Relaxed structures from a DFT study of gaseous LuMe; name: methyllutetium

They can include metastable forms and fragments. An ion may have rearranged or come apart. Learned potentials proposed many of the starting structures.

The neutral form of LuMe (1 C, 3 H and 1 Lu atoms, singlet), relaxed in ωB97X-D3(BJ):
5
pbc="F F F"
Lu -0.816 0.534 -1.786
C 0.078 -0.054 0.177
H 0.182 -1.145 0.276
H 1.083 0.376 0.304
H -0.528 0.29 1.029

The cation of LuMe (1 C, 3 H and 1 Lu atoms, charge +1, doublet), relaxed in ωB97X-D3(BJ):
5
pbc="F F F"
Lu -0.786 0.513 -1.741
C 0.077 -0.05 0.171
H 0.177 -1.14 0.257
H 1.076 0.385 0.303
H -0.544 0.291 1.01
